Relaxed structures from a DFT study of the fcc Cu(111) / 4 atomic planes of bcc Ta(110) / fcc Cu(111) junction

They can include metastable forms and reference structures, such as a clean host or a free molecule. Learned potentials proposed many of the starting structures, and made any amorphous part.

The stack (Cu138Ta40), relaxed in r2SCAN under constraints:
178
Lattice="8.7011 0 0 2.3078 8.8977 0 0 0 42" pbc="T T F"
Cu 2.976 0.09 6.5
Cu 7.327 0.09 6.5
Cu 0.82 1.361 6.5
Cu 5.17 1.361 6.5
Cu 3.014 2.632 6.5
Cu 7.365 2.632 6.5
Cu 5.208 3.903 6.5
Cu 9.559 3.903 6.5
Cu 3.052 5.174 6.5
Cu 7.402 5.174 6.5
Cu 5.246 6.445 6.5
Cu 9.597 6.445 6.5
Cu 3.09 7.716 6.5
Cu 7.44 7.716 6.5
Cu 1.511 0.072 8.565
Cu 5.861 0.072 8.565
Cu 3.705 1.343 8.565
Cu 8.056 1.343 8.565
Cu 1.549 2.614 8.565
Cu 5.899 2.614 8.565
Cu 3.743 3.885 8.565
Cu 8.093 3.885 8.565
Cu 1.587 5.156 8.565
Cu 5.937 5.156 8.565
Cu 3.781 6.427 8.565
Cu 8.131 6.427 8.565
Cu 5.975 7.699 8.565
Cu 10.326 7.699 8.565
Cu 0.047 0.026 10.61
Cu 4.4 0.046 10.621
Cu 2.25 1.315 10.581
Cu 6.615 1.324 10.629
Cu 4.451 2.603 10.589
Cu 8.8 2.606 10.606
Cu 2.289 3.88 10.603
Cu 6.647 3.87 10.63
Cu 4.486 5.135 10.632
Cu 8.825 5.149 10.643
Cu 2.311 6.395 10.647
Cu 6.675 6.404 10.643
Cu 4.508 7.658 10.631
Cu 8.868 7.674 10.647
Cu 0.756 1.274 12.592
Cu 5.136 1.348 12.631
Cu 2.979 2.57 12.595
Cu 2.883 0.037 12.658
Cu 7.305 0.048 12.72
Cu 7.392 2.587 12.699
Cu 5.203 3.829 12.686
Cu 9.556 3.873 12.677
Cu 3.052 5.115 12.718
Cu 5.222 6.388 12.725
Cu 3.009 7.631 12.721
Cu 7.395 7.674 12.705
Cu 7.367 5.105 12.757
Cu 9.534 6.372 12.78
Cu 1.488 2.42 14.567
Cu 5.79 0.181 14.651
Cu 3.629 1.288 14.688
Cu 3.739 3.67 14.716
Cu 1.149 0.058 14.776
Cu 6.097 2.552 14.761
Cu 8.254 3.856 14.83
Cu 5.813 5.025 14.82
Cu 3.779 6.462 14.831
Cu 5.858 7.795 14.75
Cu 1.723 5.076 14.859
Cu 7.874 6.401 14.88
Cu 10.033 7.633 14.872
Ta 7.991 1.257 16.77
Ta 2.534 0.364 17
Ta 4.765 2.133 16.993
Ta 1.515 3.071 16.996
Ta 3.72 4.837 17.047
Ta 8.114 8.32 17.045
Ta 6.929 3.941 17.052
Ta 9.161 5.699 17.078
Ta 5.9 6.585 17.065
Ta 2.676 7.48 17.082
Ta 6.404 1.673 19.242
Ta 0.906 0.821 19.258
Ta 3.139 2.579 19.28
Ta 8.583 3.47 19.279
Ta 5.336 4.362 19.318
Ta 2.078 5.261 19.342
Ta 6.479 8.817 19.316
Ta 7.539 6.151 19.356
Ta 4.276 7.051 19.353
Ta 9.738 7.929 19.354
Ta 2.558 0.362 21.624
Ta 8.005 1.247 21.588
Ta 4.762 2.127 21.584
Ta 1.504 3.021 21.576
Ta 6.964 3.912 21.586
Ta 3.703 4.814 21.61
Ta 9.163 5.699 21.645
Ta 5.899 6.598 21.65
Ta 2.635 7.504 21.697
Ta 8.133 8.356 21.678
Ta 0.941 0.85 23.914
Ta 6.354 1.701 23.861
Ta 3.145 2.599 23.878
Ta 8.574 3.464 23.855
Ta 5.326 4.345 23.875
Ta 2.101 5.238 23.873
Ta 7.54 6.098 23.911
Ta 4.268 7.044 23.945
Ta 6.499 8.814 23.932
Ta 9.741 7.929 24.166
Cu 7.686 1.611 26.089
Cu 1.153 2.837 26.066
Cu 5.25 2.778 26.108
Cu 3.216 4.213 26.108
Cu 7.305 4.16 26.062
Cu 9.466 5.391 26.076
Cu 5.533 0.305 26.163
Cu 3.17 1.433 26.211
Cu 5.291 5.556 26.188
Cu 2.896 6.705 26.169
Cu 5.387 7.946 26.248
Cu 0.926 0.17 26.343
Cu 7.538 6.833 26.305
Cu 6.826 0.343 28.23
Cu 4.636 1.586 28.243
Cu 8.99 1.626 28.245
Cu 2.485 2.871 28.213
Cu 6.803 2.857 28.175
Cu 4.659 4.143 28.209
Cu 8.969 4.126 28.159
Cu 2.447 5.387 28.218
Cu 6.831 5.428 28.237
Cu 9.052 6.703 28.226
Cu 2.412 0.328 28.332
Cu 4.629 6.694 28.277
Cu 2.502 7.934 28.336
Cu 6.88 8.006 28.309
Cu 3.885 0.362 30.344
Cu 8.237 0.364 30.325
Cu 1.724 1.638 30.327
Cu 6.083 1.627 30.302
Cu 3.921 2.893 30.3
Cu 8.261 2.904 30.289
Cu 1.749 4.152 30.289
Cu 6.113 4.16 30.292
Cu 3.947 5.416 30.304
Cu 8.306 5.43 30.29
Cu 1.795 6.684 30.324
Cu 6.145 6.702 30.315
Cu 8.36 7.981 30.308
Cu 3.995 7.972 30.351
Cu 0.987 0.373 32.369
Cu 5.337 0.373 32.369
Cu 3.181 1.644 32.369
Cu 7.531 1.644 32.369
Cu 1.024 2.915 32.369
Cu 5.375 2.915 32.369
Cu 3.219 4.186 32.369
Cu 7.569 4.186 32.369
Cu 5.413 5.457 32.369
Cu 9.763 5.457 32.369
Cu 3.257 6.728 32.369
Cu 7.607 6.728 32.369
Cu 5.451 7.999 32.369
Cu 9.801 7.999 32.369
Cu 2.452 0.391 34.434
Cu 6.803 0.391 34.434
Cu 4.646 1.662 34.434
Cu 8.997 1.662 34.434
Cu 2.49 2.933 34.434
Cu 6.84 2.933 34.434
Cu 4.684 4.204 34.434
Cu 9.035 4.204 34.434
Cu 2.528 5.475 34.434
Cu 6.878 5.475 34.434
Cu 4.722 6.746 34.434
Cu 9.072 6.746 34.434
Cu 2.566 8.017 34.434
Cu 6.916 8.017 34.434

One of the parted halves (Cu70Ta40), relaxed in r2SCAN with the first 28 atoms held:
110
Lattice="8.7011 0 0 2.3078 8.8977 0 0 0 42" pbc="T T F"
Cu 2.976 0.09 6.5
Cu 7.327 0.09 6.5
Cu 0.82 1.361 6.5
Cu 5.17 1.361 6.5
Cu 3.014 2.632 6.5
Cu 7.365 2.632 6.5
Cu 5.208 3.903 6.5
Cu 9.559 3.903 6.5
Cu 3.052 5.174 6.5
Cu 7.402 5.174 6.5
Cu 5.246 6.445 6.5
Cu 9.597 6.445 6.5
Cu 3.09 7.716 6.5
Cu 7.44 7.716 6.5
Cu 1.511 0.072 8.565
Cu 5.861 0.072 8.565
Cu 3.705 1.343 8.565
Cu 8.056 1.343 8.565
Cu 1.549 2.614 8.565
Cu 5.899 2.614 8.565
Cu 3.743 3.885 8.565
Cu 8.093 3.885 8.565
Cu 1.587 5.156 8.565
Cu 5.937 5.156 8.565
Cu 3.781 6.427 8.565
Cu 8.131 6.427 8.565
Cu 5.975 7.699 8.565
Cu 10.326 7.699 8.565
Cu 4.397 0.023 10.628
Cu 2.253 1.313 10.633
Cu 6.598 1.292 10.6
Cu 4.454 2.59 10.606
Cu 8.808 2.584 10.593
Cu 2.302 3.874 10.599
Cu 6.652 3.873 10.595
Cu 8.84 5.147 10.612
Cu 4.485 5.153 10.618
Cu 2.324 6.414 10.635
Cu 4.513 7.672 10.646
Cu 0.047 0.041 10.65
Cu 6.669 6.411 10.652
Cu 8.857 7.67 10.663
Cu 5.115 1.255 12.631
Cu 7.326 2.534 12.58
Cu 2.987 2.615 12.649
Cu 9.544 3.84 12.619
Cu 5.204 3.896 12.623
Cu 2.936 0.018 12.719
Cu 0.765 1.307 12.698
Cu 3.036 5.129 12.692
Cu 7.41 5.133 12.68
Cu 9.597 6.387 12.732
Cu 3.071 7.659 12.743
Cu 7.265 0.008 12.76
Cu 5.219 6.386 12.774
Cu 7.394 7.63 12.808
Cu 5.84 2.558 14.534
Cu 8.069 3.695 14.593
Cu 3.63 1.41 14.68
Cu 1.464 0.124 14.8
Cu 7.896 1.274 14.847
Cu 1.507 2.563 14.762
Cu 3.855 3.873 14.759
Cu 1.592 4.954 14.75
Cu 6.12 5.109 14.836
Cu 5.669 0.031 14.922
Cu 3.726 6.302 14.868
Cu 8.294 6.351 14.884
Cu 5.826 7.641 14.929
Cu 10.382 7.676 14.858
Ta 3.837 0.65 17.109
Ta 0.552 1.569 17.107
Ta 6.059 2.455 17.05
Ta 2.734 3.353 17.084
Ta 8.251 4.296 17.065
Ta 4.917 5.141 17.123
Ta 1.737 6.059 17.112
Ta 7.133 6.914 17.148
Ta 3.928 7.801 17.132
Ta 9.365 8.679 17.142
Ta 5.439 0.246 19.412
Ta 2.182 1.129 19.383
Ta 7.636 2.034 19.382
Ta 4.391 2.902 19.363
Ta 1.143 3.808 19.378
Ta 6.592 4.684 19.385
Ta 3.345 5.576 19.405
Ta 8.787 6.471 19.411
Ta 5.545 7.355 19.421
Ta 2.287 8.254 19.412
Ta 3.81 0.691 21.721
Ta 0.558 1.578 21.713
Ta 6.013 2.468 21.707
Ta 2.764 3.354 21.707
Ta 8.218 4.243 21.711
Ta 4.965 5.131 21.721
Ta 1.719 6.021 21.728
Ta 7.165 6.912 21.738
Ta 3.917 7.806 21.734
Ta 9.365 8.694 21.732
Ta 5.441 0.245 23.948
Ta 2.183 1.136 23.943
Ta 7.639 2.021 23.94
Ta 4.384 2.912 23.941
Ta 1.144 3.795 23.939
Ta 6.583 4.684 23.942
Ta 3.343 5.579 23.949
Ta 8.79 6.462 23.951
Ta 5.544 7.364 23.952
Ta 2.289 8.249 23.953

One of the parted halves (Cu70), relaxed in r2SCAN with the first 28 atoms held:
70
Lattice="8.7011 0 0 2.3078 8.8977 0 0 0 42" pbc="T T F"
Cu 2.106 0.127 32.552
Cu 6.457 0.127 32.552
Cu 4.301 1.398 32.552
Cu 8.651 1.398 32.552
Cu 2.144 2.669 32.552
Cu 6.495 2.669 32.552
Cu 4.338 3.94 32.552
Cu 8.689 3.94 32.552
Cu 2.182 5.212 32.552
Cu 6.533 5.212 32.552
Cu 4.376 6.483 32.552
Cu 8.727 6.483 32.552
Cu 2.22 7.754 32.552
Cu 6.571 7.754 32.552
Cu 3.572 0.145 34.618
Cu 7.922 0.145 34.618
Cu 1.415 1.416 34.618
Cu 5.766 1.416 34.618
Cu 3.61 2.687 34.618
Cu 7.96 2.687 34.618
Cu 1.453 3.958 34.618
Cu 5.804 3.958 34.618
Cu 3.647 5.23 34.618
Cu 7.998 5.23 34.618
Cu 5.842 6.501 34.618
Cu 10.192 6.501 34.618
Cu 3.685 7.772 34.618
Cu 8.036 7.772 34.618
Cu 2.053 0.077 26.39
Cu 6.403 0.077 26.389
Cu 4.248 1.349 26.392
Cu 8.597 1.349 26.389
Cu 2.091 2.619 26.39
Cu 6.442 2.62 26.389
Cu 4.286 3.891 26.391
Cu 8.637 3.892 26.39
Cu 2.13 5.162 26.388
Cu 6.48 5.163 26.391
Cu 4.323 6.433 26.391
Cu 8.674 6.433 26.387
Cu 2.167 7.705 26.389
Cu 6.516 7.705 26.391
Cu 3.521 0.091 28.435
Cu 7.871 0.09 28.434
Cu 1.364 1.361 28.434
Cu 5.715 1.362 28.434
Cu 3.558 2.632 28.435
Cu 7.909 2.633 28.434
Cu 1.402 3.904 28.434
Cu 5.753 3.904 28.434
Cu 3.596 5.175 28.435
Cu 7.947 5.175 28.434
Cu 5.79 6.446 28.436
Cu 10.141 6.446 28.434
Cu 3.634 7.716 28.435
Cu 7.984 7.718 28.434
Cu 0.638 0.109 30.494
Cu 4.99 0.109 30.494
Cu 2.832 1.38 30.494
Cu 7.183 1.38 30.494
Cu 5.027 2.651 30.494
Cu 9.377 2.651 30.494
Cu 2.87 3.923 30.494
Cu 7.221 3.923 30.494
Cu 5.065 5.194 30.494
Cu 9.415 5.193 30.493
Cu 2.908 6.464 30.494
Cu 7.259 6.466 30.495
Cu 5.103 7.735 30.494
Cu 9.453 7.736 30.494
